Relaxed surfaces of CsAs4O6I (P6/mmm)

Miller indices refer to the conventional cell with roughly a = 5.4 Å, c = 10.2 Å. A slab's termination, or an adsorbate's site, needn't be the most stable one. Unless it was free, the lattice is the bulk crystal's, which may come from another functional.

A (0001) slab (24 As, 6 Cs, 6 I and 36 O atoms), relaxed in r2SCAN+rVV10 with the first 26 atoms held:
72
Lattice="5.3422 0 0 0 9.253 0 0 0 45.2785" pbc="T T F"
I 0 0 17.823
I 2.671 4.627 17.823
As 2.671 1.542 19.758
As 0 3.084 19.758
As 0 6.169 19.758
As 2.671 7.711 19.758
O 2.671 0 20.745
O 1.336 2.313 20.745
O 4.007 2.313 20.745
O 0 4.627 20.745
O 1.336 6.94 20.745
O 4.007 6.94 20.745
Cs 0 0 22.639
Cs 2.671 4.627 22.639
O 2.671 0 24.534
O 1.336 2.313 24.534
O 4.007 2.313 24.534
O 0 4.627 24.534
O 1.336 6.94 24.534
O 4.007 6.94 24.534
As 2.671 1.542 25.52
As 0 3.084 25.52
As 0 6.169 25.52
As 2.671 7.711 25.52
I 0 0 27.456
I 2.671 4.627 27.456
I 0 0 8.614
As 2.671 1.537 10.138
As 2.671 7.716 10.138
As 0 3.077 10.201
As 0 6.176 10.201
O 2.671 0 11.098
O 1.353 2.341 11.136
O 3.989 2.341 11.136
O 1.353 6.912 11.136
O 3.989 6.912 11.136
O 0 4.627 11.167
Cs 0 0 12.993
Cs 2.671 4.627 13.079
O 2.671 0 14.916
O 1.335 2.312 14.924
O 4.008 2.312 14.924
O 0 4.627 14.931
O 1.335 6.941 14.924
O 4.008 6.941 14.924
As 2.671 1.539 15.883
As 0 3.082 15.89
As 0 6.172 15.89
As 2.671 7.714 15.883
As 2.671 1.545 29.389
As 0 3.088 29.395
As 0 6.165 29.395
As 2.671 7.708 29.389
O 2.671 0 30.347
O 1.337 2.315 30.354
O 4.006 2.315 30.354
O 0 4.627 30.362
O 1.337 6.938 30.354
O 4.006 6.938 30.354
Cs 0 0 32.199
Cs 2.671 4.627 32.286
O 2.671 0 34.111
O 1.318 2.286 34.142
O 4.024 2.286 34.142
O 1.318 6.967 34.142
O 4.024 6.967 34.142
O 0 4.627 34.181
As 2.671 1.55 35.077
As 0 3.09 35.14
As 0 6.163 35.14
As 2.671 7.703 35.077
I 2.671 4.627 36.664
